Relaxed structures from a DFT study of randomly placed Al atoms on Os sites in OsAl (Pm-3m); 6.1 per 100 lattice sites, or 12% of the Os sites

They can include metastable forms, forms that only their symmetry keeps from distorting, and reference structures, such as a clean host or a free molecule. Many lattices were held, and may come from another functional. Learned potentials proposed many of the starting structures, and made any amorphous part.

A periodic cell (119 Al and 93 Os atoms), relaxed in PBEsol with the lattice free:
212
Lattice="0.0119 -12.0763 6.0415 2.9984 -6.0414 -12.0836 14.9587 3.0045 3.0208" pbc="T T T"
Al 4.486 -7.563 -10.492
Os 10.451 -4.565 -10.527
Al 12.019 -6.066 -9.097
Al 2.919 -9.127 -8.999
Al 8.961 -6.075 -9.04
Al 6.044 -6.021 -8.972
Al 6.001 -9.069 -8.89
Al 2.924 -6.033 -8.925
Os 4.464 -10.629 -7.559
Os 4.441 -7.575 -7.586
Os 10.556 -7.567 -7.569
Os 4.44 -4.57 -7.558
Os 10.541 -4.581 -7.556
Os 16.548 -4.498 -7.562
Al 4.466 -13.498 -7.532
Os 7.513 -10.591 -7.544
Os 7.492 -7.566 -7.524
Os 13.491 -7.566 -7.539
Os 13.478 -4.548 -7.542
Os 7.502 -4.547 -7.425
Al 15.003 -9.091 -6.065
Al 5.885 -6.131 -6.123
Al 9.079 -6.135 -6.121
Al 15.013 -6.041 -6.068
Al 5.901 -3.042 -6.147
Al 9.079 -3.037 -6.131
Al 5.936 -15.277 -6.029
Al 3.05 -15.1 -6.036
Al 12.016 -12.032 -5.957
Al 6.007 -11.932 -6.001
Al 9.01 -11.915 -5.992
Al 2.986 -9.075 -6.018
Al 5.986 -9.057 -6.017
Al 9.006 -9.05 -6.026
Al 11.988 -9.063 -6.027
Al 12.003 -6.064 -6.037
Al 2.973 -6.027 -6.017
Al 14.935 -3.101 -5.991
Al 3.015 -2.999 -6.023
Al 11.986 -3.029 -6.036
Al 2.954 -12.026 -5.935
Al 7.469 -13.657 -4.559
Os 4.625 -13.621 -4.601
Os 10.337 -13.572 -4.553
Os 13.541 -7.537 -4.554
Al 7.447 -4.756 -4.565
Os 10.444 -4.562 -4.552
Os 4.411 -16.736 -4.521
Os 7.465 -16.625 -4.485
Os 13.5 -13.594 -4.544
Os 4.489 -10.555 -4.513
Os 7.49 -10.548 -4.479
Os 13.483 -10.538 -4.538
Os 16.542 -10.55 -4.508
Os 4.476 -7.551 -4.529
Os 16.439 -7.597 -4.498
Os 10.499 -7.55 -4.535
Os 7.472 -7.441 -4.536
Os 13.491 -4.593 -4.528
Os 16.451 -4.55 -4.505
Os 1.495 -4.517 -4.529
Os 4.565 -4.543 -4.533
Os 13.501 -1.554 -4.523
Os 10.369 -1.524 -4.491
Os 16.406 -1.482 -4.519
Os 10.498 -10.554 -4.446
Al 14.923 -15.175 -3.076
Al 12.031 -12.155 -3.079
Al 14.91 -12.006 -3.076
Al 8.942 -8.975 -3.085
Al 12.06 -8.974 -3.096
Al 12.007 -3.108 -3.123
Al 3.041 -3.013 -3.064
Al 5.965 -15.21 -2.954
Al 3.052 -15.062 -2.978
Al 11.999 -15.106 -3.029
Al 3.01 -12.114 -3.04
Al 8.988 -12.074 -3.007
Al 5.962 -12.015 -2.98
Al 14.97 -9.096 -2.979
Al 2.989 -9.039 -3.023
Al 5.972 -9.033 -3.006
Al 11.961 -6.073 -3.013
Al 3.014 -6.025 -3.009
Al 14.989 -6.045 -2.998
Al 9.02 -3.153 -3.046
Al 14.961 -3.037 -2.994
Al 9.019 -15.19 -2.937
Al 5.886 -6.128 -2.938
Al 9.085 -6.115 -2.937
Al 5.912 -3.04 -2.948
Os 4.53 -13.59 -1.559
Os 1.475 -4.505 -1.569
Os 7.498 -4.529 -1.632
Os 1.488 -1.484 -1.591
Os 7.647 -1.486 -1.647
Os 7.505 -13.599 -1.52
Os 10.507 -13.563 -1.53
Os 13.567 -13.615 -1.512
Al 16.416 -13.586 -1.532
Os 16.494 -10.668 -1.514
Os 1.451 -10.621 -1.532
Os 7.574 -10.583 -1.548
Os 13.37 -10.587 -1.517
Os 4.429 -10.546 -1.53
Al 10.566 -10.473 -1.516
Os 10.503 -7.655 -1.483
Os 7.501 -7.555 -1.521
Os 1.474 -7.54 -1.522
Os 13.498 -7.545 -1.52
Os 16.441 -7.549 -1.476
Os 13.453 -4.55 -1.537
Os 10.51 -4.482 -1.483
Os 16.467 -4.524 -1.498
Al 10.495 -1.692 -1.466
Os 4.532 -1.501 -1.506
Os 13.351 -1.535 -1.535
Os 4.463 -7.563 -1.389
Os 4.496 -4.536 -1.426
Al 2.936 -2.96 -0.182
Al 3.06 -12.155 -0.066
Al 9.01 -12.068 -0.051
Al 5.931 -11.994 -0.12
Al 6.066 -9.16 -0.112
Al 2.899 -9.116 -0.127
Al 2.881 -6.002 -0.089
Al 6.086 -6.022 -0.125
Al 6.111 -2.923 -0.126
Al 3.022 0.006 -0.056
Al 14.907 -0.01 -0.053
Al 12.025 -12.201 0.03
Al 14.903 -12.015 0.042
Al 14.949 -9.129 -0.032
Al 11.99 -6.067 0.007
Al 8.957 -6.036 -0.006
Al 14.962 -6.013 -0.024
Al 14.939 -3.026 -0.026
Al 6.003 -0.017 0.002
Al 8.88 -9.002 0.058
Al 12.08 -8.956 0.071
Al 8.881 -3.124 0.061
Al 12.071 -3.112 0.075
Al 8.888 -0.027 0.104
Al 12.067 -0.043 0.102
Os 10.509 -10.57 1.389
Al 4.511 -7.698 1.351
Al 4.521 -4.325 1.408
Os 10.482 -1.548 1.416
Os 10.494 1.475 1.429
Os 4.654 -13.571 1.491
Os 1.517 -13.503 1.515
Al 7.432 -13.438 1.529
Os 7.454 -10.653 1.483
Os 13.424 -10.581 1.49
Os 16.461 -10.599 1.508
Os 4.414 -10.493 1.482
Os 10.448 -7.547 1.487
Os 13.555 -7.508 1.526
Os 13.49 -4.562 1.542
Os 7.346 -4.545 1.526
Os 10.499 -4.534 1.484
Os 1.592 -4.424 1.514
Os 4.394 -1.626 1.505
Os 13.481 -1.56 1.535
Os 7.456 -1.538 1.522
Os 13.46 1.483 1.55
Al 1.497 -10.653 1.565
Os 1.639 -7.56 1.608
Os 7.293 -7.523 1.58
Al 8.964 -9.064 2.824
Al 12.006 -12.102 2.91
Al 12 -8.965 2.932
Al 9.011 -5.995 2.934
Al 3.127 -12.122 3.05
Al 9.054 -11.939 2.959
Al 14.902 -9.177 2.975
Al 11.943 -6.064 3.041
Al 14.989 -5.995 3.018
Al 9.002 -3.039 2.979
Al 11.967 -3.044 3.026
Al 15.003 -3.014 3.038
Al 11.945 -0.019 3.011
Al 14.959 -0.045 2.951
Al 14.933 -12.054 3.07
Al 5.956 -11.978 3.121
Al 5.999 -9.169 3.052
Al 3.07 -9.071 3.131
Al 3.038 -5.975 3.057
Al 5.957 -6.008 3.105
Al 6.026 -2.965 3.112
Os 1.474 -10.569 4.428
Os 13.29 -10.564 4.511
Os 7.67 -10.514 4.525
Os 10.336 -7.654 4.533
Os 13.539 -7.56 4.498
Os 7.529 -4.562 4.517
Os 10.459 -4.541 4.533
Os 13.501 -4.549 4.519
Os 13.467 -1.498 4.494
Os 4.514 -10.531 4.57
Al 7.541 -7.552 4.558
Al 10.509 -10.375 4.661
Os 4.522 -7.55 4.714
Al 11.975 -6.039 6.017
Al 14.879 -6.033 6.042
Al 14.919 -2.959 5.952
Al 6.033 -9.219 6.072
Al 14.84 -9.14 6.057
Al 12.07 -8.949 6.129
Al 8.928 -9.031 6.258
Os 13.483 -7.505 7.623
Al 14.985 -9.08 8.934

A periodic cell (119 Al and 93 Os atoms), relaxed in PBEsol with the lattice free:
212
Lattice="-3.0248 6.0146 -11.978 3.0223 -12.0392 -5.9933 -15.1124 -3.0084 -0.0035" pbc="T T T"
Os -4.51 -4.424 -16.649
Os -4.489 -7.525 -16.474
Os -1.475 -4.552 -16.478
Os -10.63 -7.535 -16.403
Os -7.564 -7.568 -16.277
Os -13.648 -7.52 -16.321
Al -5.911 -5.915 -15.061
Al -12.204 -3.068 -15.069
Al -8.98 -3.069 -15.079
Al -6.12 -3.097 -15.068
Al -12.081 -9.113 -15.001
Al -0.059 -6.095 -14.983
Al -3.016 -5.993 -14.964
Al -15.209 -5.917 -15.03
Al -12.042 -5.897 -15.031
Al -9.181 -5.922 -15.021
Al -2.912 -3.107 -15.008
Al -15.136 -3.011 -14.982
Al -9.239 -9.001 -14.928
Al -10.635 -1.594 -13.552
Os -13.631 -10.559 -13.496
Os -10.589 -10.537 -13.486
Al -13.622 -7.438 -13.507
Al -7.479 -7.427 -13.484
Os -7.545 -4.575 -13.537
Os -13.636 -4.54 -13.494
Os -1.426 -4.516 -13.461
Os -4.541 -4.354 -13.51
Os -10.588 -4.349 -13.494
Os -16.603 -1.498 -13.452
Os -13.579 -1.45 -13.497
Os -7.487 -1.463 -13.5
Os -1.591 -1.511 -13.456
Os -10.696 -7.477 -13.361
Os -4.542 -7.473 -13.444
Os -1.497 -7.536 -13.443
Os -4.585 1.37 -13.447
Al -7.513 1.541 -13.442
Al -4.479 -1.562 -13.31
Os -10.6 1.44 -13.346
Al -12.102 -9.17 -12.009
Al -9.069 -9.15 -12.015
Al -3.03 -9.066 -11.952
Al -0.001 -9.074 -11.954
Al -3.014 -5.966 -11.989
Al -9.123 -5.853 -12.026
Al -12.092 -5.807 -11.984
Al -15.124 -3.011 -11.97
Al -9.018 -0.089 -11.964
Al -18.118 2.989 -11.976
Al -3.026 2.977 -11.969
Al -5.994 -9.112 -11.936
Al -0.013 -6.06 -11.938
Al -15.174 -5.962 -11.915
Al -5.96 -5.903 -11.945
Al -6.123 -3.083 -11.891
Al -2.917 -3.102 -11.885
Al -12.183 -3.027 -11.924
Al -8.98 -3.034 -11.947
Al -15.179 -0.079 -11.903
Al -12.145 -0.089 -11.931
Al -2.948 0.062 -11.891
Al -5.958 3.029 -11.913
Al -15.225 3.081 -11.879
Al -12.087 3.13 -11.925
Al -9.095 3.132 -11.947
Al -6.048 -0.011 -11.846
Os -7.653 -7.503 -10.67
Os -13.493 -7.512 -10.584
Os -13.583 1.51 -10.588
Os -7.608 1.53 -10.562
Os -13.574 -10.533 -10.518
Os -10.573 -10.548 -10.475
Al -10.64 -7.471 -10.543
Os -4.531 -7.497 -10.545
Os -1.503 -7.523 -10.5
Os -7.574 -4.557 -10.456
Os -13.632 -4.518 -10.467
Os -10.572 -4.472 -10.452
Os -13.617 -1.504 -10.471
Os -10.573 -1.468 -10.498
Os -7.555 -1.497 -10.487
Os -4.505 -1.537 -10.536
Os -16.648 1.473 -10.46
Os -4.529 1.48 -10.451
Os -7.578 -10.539 -10.42
Os -1.477 -4.556 -10.443
Os -4.514 -4.487 -10.445
Os -1.526 -1.491 -10.442
Al -10.566 1.502 -10.405
Os -1.52 1.488 -10.4
Os -4.511 4.485 -10.445
Os -4.545 -10.551 -10.31
Al -9.128 -12.135 -9.062
Al -9.089 -8.977 -9.05
Al 0.096 -8.966 -9.065
Al -6.116 -8.877 -9.131
Al -3.02 -8.922 -9.074
Al -12.079 -12.048 -8.983
Al -12.107 -9.11 -8.961
Al -3.038 -6.054 -8.979
Al -15.104 -6.031 -8.994
Al -9.033 -5.992 -8.955
Al -6.054 -6.044 -9.002
Al 0.058 -6.045 -9.006
Al -12.13 -5.921 -8.97
Al -15.099 -3.026 -8.972
Al -12.12 -2.993 -8.971
Al -9.026 -2.981 -8.959
Al -6.064 -2.985 -8.977
Al -3.017 -3.006 -8.957
Al -15.086 0.006 -8.985
Al -6.037 -0.029 -8.958
Al -8.889 3.044 -8.962
Al -3.058 2.98 -8.955
Al -12.17 -0.052 -8.948
Al -8.978 -0.069 -8.934
Al -3.066 -0.039 -8.938
Al -6.032 3.008 -8.949
Os -13.541 -7.497 -7.555
Os -10.592 -7.504 -7.597
Os -10.569 1.561 -7.64
Os -10.575 -13.566 -7.506
Al -4.627 -10.578 -7.528
Os 1.502 -10.578 -7.518
Os -13.589 -10.549 -7.497
Os -10.472 -10.547 -7.51
Al -7.706 -10.506 -7.459
Al -1.347 -10.514 -7.523
Os -7.579 -7.573 -7.506
Os -4.566 -7.595 -7.509
Os -1.489 -4.563 -7.541
Os -13.616 -4.515 -7.472
Os -10.57 -4.5 -7.52
Os -7.566 -4.531 -7.489
Os -4.57 -4.5 -7.511
Os -13.622 -1.525 -7.452
Os -10.587 -1.485 -7.503
Os -1.506 -1.517 -7.474
Os -7.565 1.509 -7.485
Os -4.541 1.481 -7.451
Os -1.494 1.494 -7.509
Os -1.488 -7.624 -7.43
Os -7.534 -1.505 -7.421
Os -4.538 -1.525 -7.349
Al -3.115 -5.965 -6.082
Al 0.104 -5.937 -6.125
Al -2.93 -3.128 -6.063
Al -12.075 -12.053 -6.011
Al 0.206 -9.052 -6.013
Al -12.069 -9.023 -6.031
Al -3.113 -8.974 -5.998
Al -9.182 -8.911 -5.951
Al -12.063 -6.007 -6.018
Al -9.087 -6.016 -5.991
Al -6.053 -6.013 -5.983
Al -6.125 -3.106 -6.021
Al 0.011 -3.067 -6.029
Al -15.126 -3.025 -6.008
Al -12.083 -3.027 -6.02
Al -9.086 -3.035 -5.999
Al -15.127 -0.004 -6.003
Al -12.076 0.014 -6.014
Al -9.096 0.041 -5.989
Al -6.097 0.086 -5.984
Al -2.965 0.055 -6.024
Al -6.111 -12.18 -5.877
Al -2.976 -12.156 -5.923
Al -9.163 -12.133 -5.913
Al 0.094 -12.111 -5.95
Al -6.059 -8.879 -5.905
Os -4.537 -10.574 -4.67
Os -7.578 -10.494 -4.65
Al -1.427 -7.478 -4.683
Al -4.492 -1.603 -4.572
Os -1.488 -1.548 -4.551
Os -10.621 -10.54 -4.532
Os -13.589 -7.515 -4.537
Os -10.618 -7.482 -4.474
Os -4.472 -7.477 -4.475
Os 1.437 -7.471 -4.506
Os -1.486 -4.638 -4.524
Os -13.603 -4.534 -4.522
Os -13.642 -1.536 -4.549
Os -10.619 -1.534 -4.534
Os -7.552 -1.502 -4.537
Os -1.482 1.473 -4.493
Os -7.578 -7.519 -4.409
Os -10.608 -4.491 -4.438
Os -7.579 -4.521 -4.446
Os -4.539 -4.397 -4.412
Os -4.517 1.431 -4.355
Al -9.103 -5.991 -3.059
Al -6.033 -6.007 -3.05
Al -12.173 -2.967 -3.06
Al -9.142 -0.135 -3.09
Al -12.164 -6.055 -3.04
Al -3.038 -5.982 -3.049
Al 0.101 -5.922 -2.97
Al -15.092 -3.06 -2.994
Al -2.831 -3.057 -3.018
Al -9.043 -2.958 -3.027
Al -6.2 -3.001 -2.966
Al 0.012 -3.045 -2.987
Al -6.059 -0.115 -3.04
Al -2.873 -0.073 -3.036
Os -4.504 -1.569 -1.573
Os -13.533 -4.527 -1.477
Al -10.672 -4.498 -1.452
Os -1.508 -1.55 -1.493
Os -10.614 -1.546 -1.495
Os -7.575 -1.425 -1.462

A periodic cell (119 Al and 93 Os atoms), relaxed in PBEsol with the lattice free:
212
Lattice="0.0011 -6.0402 11.9877 -9.0448 9.0515 5.9886 -12.0612 -9.0528 -2.9942" pbc="T T T"
Os -10.376 -7.517 -1.609
Os -13.512 -7.426 -1.313
Al -11.87 -9.01 -0.109
Al -11.834 -5.97 -0.071
Al -15.163 -5.914 -0.056
Al -9.062 -5.976 0.02
Al -9.131 -3.08 0.088
Al -6.035 -3.018 0.122
Al -0.031 -0.034 0.084
Os -13.546 -4.636 1.419
Os -4.502 -4.552 1.417
Os -7.589 -1.494 1.389
Os -10.581 -7.54 1.507
Al -13.381 -7.378 1.5
Os -16.632 -4.614 1.501
Os -7.568 -4.555 1.465
Os -10.576 -4.528 1.541
Os -13.552 -1.549 1.463
Os -10.549 -1.49 1.546
Os -4.506 -1.491 1.478
Os -4.513 1.538 1.633
Os -1.493 -1.482 1.685
Al -15.078 -3.051 2.949
Al -6.131 -3.078 2.866
Al -3.017 -3.137 2.9
Al -15.029 -0.083 2.904
Al -6.156 -0.011 2.85
Al -6.154 3.152 2.878
Al -9.061 -9.089 3
Al -9.037 -6.027 3.006
Al -6.047 -6.029 2.988
Al -18.079 -3.041 3.002
Al -12.08 -3.02 2.996
Al -9.034 -3.012 3
Al -18.077 -0.189 3.009
Al -12.1 -0.008 3.001
Al -9.047 0.023 3.013
Al -3.028 0.014 3.029
Al -11.901 -9.042 3.11
Al -11.963 -5.951 3.108
Al -15.086 -5.92 3.073
Al -9.017 2.934 3.11
Os -13.562 -10.552 4.351
Os -13.568 -7.546 4.355
Os -10.696 4.512 4.412
Os -10.52 -10.59 4.541
Os -7.549 -7.571 4.476
Os -10.506 -7.521 4.526
Os -16.578 -4.518 4.52
Os -13.571 -4.507 4.514
Os -10.536 -4.483 4.543
Os -7.537 -4.516 4.483
Os -4.564 -4.375 4.53
Al -4.706 -1.662 4.514
Al -1.299 -1.629 4.479
Os -19.588 -1.545 4.469
Os -16.516 -1.502 4.525
Os -13.602 -1.529 4.487
Os -10.574 -1.511 4.492
Os -7.46 -1.488 4.464
Al -16.568 1.382 4.519
Os -13.727 1.549 4.512
Os -10.575 1.476 4.509
Os -7.421 1.494 4.514
Al -4.739 1.645 4.482
Al -13.574 4.403 4.547
Os -7.563 4.519 4.511
Al -12.139 -12.011 5.944
Al -15.068 -9.078 5.943
Al -9.011 -9.062 5.996
Al -12.082 -9.048 5.964
Al -15.068 -6.062 5.965
Al -12.091 -6.053 5.952
Al -6.104 -6.062 5.95
Al -9.013 -6.017 5.978
Al -2.926 -3.098 6.042
Al -18.07 -3.002 5.985
Al -15.061 -3.04 6.034
Al -12.089 -2.993 5.984
Al -9.042 -2.989 5.988
Al -12.097 -0.007 5.996
Al -9.044 -0.016 5.979
Al -3.039 -0.009 5.965
Al -9.058 2.99 5.969
Al -9.077 6.017 5.996
Al -6.234 -3.046 6.057
Al -18.146 -0.112 6.052
Al -15 -0.082 6.102
Al -6.162 -0.032 6.139
Al -11.999 2.906 6.053
Al -15.129 2.984 6.105
Al -6.114 3.085 6.089
Al -11.93 6.031 6.123
Os -10.574 -10.608 7.449
Os -16.609 -7.542 7.433
Os -10.545 -7.501 7.431
Os -4.519 -1.615 7.375
Os -16.624 1.467 7.44
Os -4.521 1.487 7.384
Os -13.569 -7.55 7.457
Os -7.531 -7.529 7.543
Os -16.589 -4.558 7.489
Os -13.557 -4.55 7.493
Os -1.491 -4.607 7.501
Os -10.613 -4.509 7.452
Os -7.562 -4.541 7.521
Al -4.535 -4.507 7.528
Os -19.683 -1.546 7.509
Os -16.562 -1.527 7.503
Os -13.535 -1.543 7.543
Os -10.587 -1.518 7.479
Os -7.606 -1.526 7.543
Os -13.562 1.514 7.514
Os -10.533 1.466 7.514
Os -7.59 1.507 7.527
Os -10.523 4.47 7.484
Os -7.547 4.509 7.483
Os -13.541 -10.548 7.584
Os -4.43 -7.434 7.562
Al -9.091 -9.088 8.858
Al -15.153 -9.005 8.864
Al -11.971 -8.965 8.908
Al -5.982 -9.042 8.876
Al -9.145 -5.978 8.928
Al -6.094 -6.022 8.948
Al -6.012 3.003 8.941
Al -8.954 5.934 8.912
Al -12.02 -12.05 9.03
Al -8.957 -11.886 8.998
Al -18.092 -6.076 9.01
Al -15.086 -6.08 8.958
Al -12.073 -6.084 8.996
Al -15.086 -3.06 8.98
Al -18.071 -3.022 9.008
Al -12.066 -3.038 9.019
Al -9.094 -3.028 9.015
Al -6.094 -2.987 9.037
Al -2.915 -2.957 9.036
Al -15.058 0.024 8.981
Al -12.06 0.012 9.025
Al -9.086 -0.026 9.024
Al -6.01 -0.035 8.953
Al -12.049 3.024 9.004
Al -9.056 3.015 9.018
Al -2.883 -5.928 9.068
Al -20.971 -3.133 9.086
Al -13.571 -10.456 10.431
Os -10.513 -10.512 10.446
Os -4.526 -1.547 10.45
Os -7.502 1.509 10.444
Os -7.409 -10.414 10.487
Os -13.596 -7.656 10.483
Os -16.564 -7.598 10.459
Os -10.465 -7.568 10.476
Al -7.695 -7.559 10.509
Os -16.574 -4.56 10.484
Os -13.618 -4.581 10.456
Os -7.525 -4.618 10.466
Os -4.538 -4.615 10.453
Os -10.59 -4.549 10.468
Os -16.526 -1.49 10.461
Os -13.601 -1.534 10.481
Os -7.542 -1.511 10.48
Os -13.588 1.559 10.507
Os -7.454 4.528 10.451
Os -10.519 4.615 10.488
Al -4.355 -7.351 10.608
Os -19.541 -4.555 10.608
Os -1.413 -4.503 10.562
Os -10.587 -1.523 10.579
Os -10.553 1.513 10.576
Al -12.092 3.112 11.828
Al -18.044 -6.164 11.918
Al -12.157 -3.13 11.902
Al -8.998 -3.116 11.868
Al -17.971 -2.947 11.936
Al -12.163 0.013 11.902
Al -8.972 0.01 11.862
Al -8.917 3.114 11.888
Al -11.975 -9.004 12.031
Al -15.091 -6.074 11.991
Al -12.071 -6.07 11.968
Al -9.142 -5.959 12.037
Al -3.073 -3.065 11.952
Al -15.077 -3.045 11.991
Al -6.056 -3.011 11.995
Al -15.046 0.027 12.001
Al -6.068 -0.004 11.974
Al -15.159 -9.052 12.063
Al -6.041 -5.906 12.112
Al -2.882 -5.895 12.168
Al -10.51 1.694 13.342
Al -10.547 -1.708 13.45
Os -4.513 -1.482 13.426
Os -16.611 -7.562 13.482
Os -16.701 -4.56 13.543
Al -19.502 -4.494 13.482
Os -13.591 -4.548 13.468
Os -10.575 -4.478 13.485
Os -7.594 -4.484 13.483
Os -16.523 -1.497 13.468
Os -13.429 -1.504 13.541
Os -7.734 -1.495 13.465
Os -7.669 1.499 13.489
Al -15.098 -3.038 14.867
Al -6.074 -0.023 14.95
Al -12.107 -3.212 15.013
Al -12.023 0.073 14.96
Al -9.046 0.001 15.093
Al -9.039 3.017 15.054
Os -10.636 1.517 16.533
Os -7.564 1.513 16.48

A periodic cell (106 Al and 106 Os atoms), relaxed in PBEsol with the lattice free:
212
Lattice="0.0006 -11.9738 5.9997 2.9945 -5.9838 -11.9929 14.9656 2.9912 2.9969" pbc="T T T"
Os 4.491 -7.481 -10.493
Al 2.994 -8.977 -8.994
Al 5.988 -8.977 -8.995
Al 2.994 -5.984 -8.995
Al 5.988 -5.985 -8.995
Al 8.981 -5.985 -8.995
Al 11.974 -5.985 -8.995
Os 4.491 -13.468 -7.494
Os 4.491 -10.474 -7.495
Os 7.484 -10.475 -7.495
Os 4.491 -7.481 -7.495
Os 7.484 -7.482 -7.495
Os 10.477 -7.482 -7.495
Os 13.471 -7.483 -7.495
Os 4.491 -4.488 -7.496
Os 7.484 -4.489 -7.496
Os 10.477 -4.489 -7.496
Os 13.47 -4.489 -7.496
Os 16.463 -4.489 -7.496
Al 2.995 -14.965 -5.994
Al 5.988 -14.965 -5.995
Al 2.995 -11.971 -5.995
Al 5.988 -11.972 -5.995
Al 8.981 -11.972 -5.996
Al 11.974 -11.972 -5.995
Al 2.995 -8.978 -5.996
Al 5.987 -8.978 -5.996
Al 8.98 -8.979 -5.996
Al 11.974 -8.979 -5.996
Al 14.967 -8.979 -5.995
Al 2.994 -5.984 -5.996
Al 5.987 -5.985 -5.997
Al 8.981 -5.985 -5.997
Al 11.974 -5.986 -5.996
Al 14.967 -5.986 -5.996
Al 2.994 -2.991 -5.997
Al 5.987 -2.992 -5.997
Al 8.98 -2.993 -5.997
Al 11.973 -2.992 -5.997
Al 14.966 -2.992 -5.997
Os 4.491 -16.462 -4.494
Os 7.485 -16.462 -4.495
Os 4.491 -13.469 -4.496
Os 7.484 -13.469 -4.496
Os 10.477 -13.469 -4.495
Os 13.471 -13.469 -4.495
Os 4.491 -10.475 -4.496
Os 7.484 -10.476 -4.496
Os 10.477 -10.476 -4.496
Os 13.47 -10.476 -4.496
Os 16.464 -10.477 -4.496
Os 4.491 -7.482 -4.497
Os 7.484 -7.482 -4.497
Os 10.477 -7.483 -4.497
Os 13.47 -7.483 -4.497
Os 16.464 -7.483 -4.497
Os 1.497 -4.488 -4.497
Os 4.49 -4.489 -4.497
Os 7.484 -4.489 -4.497
Os 10.477 -4.49 -4.497
Os 13.47 -4.49 -4.497
Os 16.463 -4.49 -4.498
Os 10.477 -1.496 -4.498
Os 13.47 -1.496 -4.498
Os 16.463 -1.496 -4.499
Al 2.995 -14.965 -2.996
Al 5.988 -14.965 -2.996
Al 8.981 -14.966 -2.996
Al 11.974 -14.965 -2.996
Al 14.967 -14.966 -2.996
Al 2.994 -11.972 -2.997
Al 5.988 -11.973 -2.997
Al 8.98 -11.973 -2.997
Al 11.973 -11.973 -2.997
Al 14.967 -11.973 -2.997
Al 2.994 -8.979 -2.997
Al 5.987 -8.979 -2.997
Al 8.98 -8.98 -2.997
Al 11.973 -8.98 -2.998
Al 14.967 -8.98 -2.998
Al 2.994 -5.985 -2.998
Al 5.987 -5.986 -2.998
Al 8.98 -5.986 -2.998
Al 11.973 -5.987 -2.998
Al 14.966 -5.986 -2.998
Al 2.994 -2.992 -2.998
Al 5.987 -2.993 -2.998
Al 8.98 -2.994 -2.998
Al 11.973 -2.993 -2.998
Al 14.967 -2.993 -2.999
Os 4.491 -13.469 -1.497
Os 7.484 -13.47 -1.497
Os 10.477 -13.47 -1.497
Os 13.47 -13.47 -1.497
Os 16.464 -13.47 -1.497
Os 1.498 -10.476 -1.497
Os 4.491 -10.476 -1.497
Os 7.483 -10.476 -1.498
Os 10.477 -10.477 -1.498
Os 13.47 -10.477 -1.498
Os 16.464 -10.477 -1.498
Os 1.497 -7.482 -1.498
Os 4.49 -7.483 -1.498
Os 7.484 -7.483 -1.498
Os 10.477 -7.484 -1.498
Os 13.47 -7.484 -1.498
Os 16.463 -7.484 -1.499
Os 1.497 -4.489 -1.498
Os 4.49 -4.49 -1.498
Os 7.483 -4.49 -1.498
Os 10.477 -4.49 -1.499
Os 13.47 -4.49 -1.499
Os 16.463 -4.49 -1.499
Os 1.497 -1.496 -1.498
Os 4.49 -1.497 -1.499
Os 7.484 -1.497 -1.499
Os 10.477 -1.497 -1.499
Os 13.47 -1.497 -1.499
Al 2.994 -11.973 0.002
Al 5.988 -11.973 0.002
Al 8.98 -11.973 0.002
Al 11.974 -11.973 0.002
Al 14.967 -11.973 0.001
Al 2.994 -8.98 0.002
Al 5.987 -8.98 0.001
Al 8.98 -8.981 0.001
Al 11.973 -8.981 0.001
Al 14.967 -8.98 0
Al 2.994 -5.987 0.001
Al 5.987 -5.987 0.001
Al 8.98 -5.987 0.001
Al 11.973 -5.987 0.001
Al 14.967 -5.987 0
Al 2.994 -2.993 0.001
Al 5.987 -2.993 0
Al 8.98 -2.994 0
Al 11.973 -2.994 0
Al 14.966 -2.994 0
Al -0.001 0 0
Al 2.993 0 0
Al 5.987 0 -0.001
Al 8.98 0 -0.001
Al 11.973 -0.001 0
Al 14.966 -0.001 -0.001
Os 1.498 -13.469 1.502
Os 4.491 -13.47 1.502
Os 7.484 -13.47 1.502
Os 1.497 -10.477 1.501
Os 4.491 -10.477 1.501
Os 7.484 -10.477 1.501
Os 10.477 -10.478 1.501
Os 13.47 -10.477 1.5
Os 16.463 -10.477 1.5
Os 1.497 -7.484 1.501
Os 4.49 -7.484 1.501
Os 7.484 -7.484 1.501
Os 10.477 -7.484 1.5
Os 13.47 -7.484 1.5
Os 1.497 -4.49 1.5
Os 4.49 -4.49 1.5
Os 7.484 -4.491 1.5
Os 10.477 -4.491 1.5
Os 13.47 -4.491 1.5
Os 4.49 -1.497 1.499
Os 7.484 -1.498 1.5
Os 10.476 -1.498 1.499
Os 13.469 -1.498 1.499
Os 7.483 1.496 1.499
Os 10.476 1.495 1.499
Os 13.469 1.495 1.499
Al 2.994 -11.973 3.001
Al 5.988 -11.974 3
Al 8.981 -11.974 3.001
Al 11.974 -11.974 3
Al 14.967 -11.974 3
Al 2.994 -8.981 3
Al 5.987 -8.981 3
Al 8.98 -8.981 3
Al 11.974 -8.981 2.999
Al 14.966 -8.981 2.999
Al 0 -5.987 3
Al 2.993 -5.987 2.999
Al 5.987 -5.988 2.999
Al 8.981 -5.988 2.999
Al 11.973 -5.988 2.999
Al 14.966 -5.988 2.998
Al 5.987 -2.994 2.999
Al 8.98 -2.995 2.999
Al 11.973 -2.995 2.999
Al 14.966 -2.995 2.998
Al 11.972 -0.002 2.998
Al 14.965 -0.002 2.998
Os 1.497 -10.478 4.5
Os 4.491 -10.478 4.5
Os 7.484 -10.478 4.5
Os 10.477 -10.478 4.5
Os 13.47 -10.478 4.5
Os 4.49 -7.485 4.499
Os 7.484 -7.484 4.499
Os 10.477 -7.485 4.499
Os 13.47 -7.485 4.499
Os 7.483 -4.492 4.498
Os 10.477 -4.492 4.499
Os 13.47 -4.492 4.498
Os 13.469 -1.499 4.498
Al 5.987 -8.981 5.998
Al 8.98 -8.981 5.998
Al 11.973 -8.982 5.998
Al 14.966 -8.982 5.998
Al 11.973 -5.989 5.998
Al 14.966 -5.989 5.997
Os 13.469 -7.486 7.497
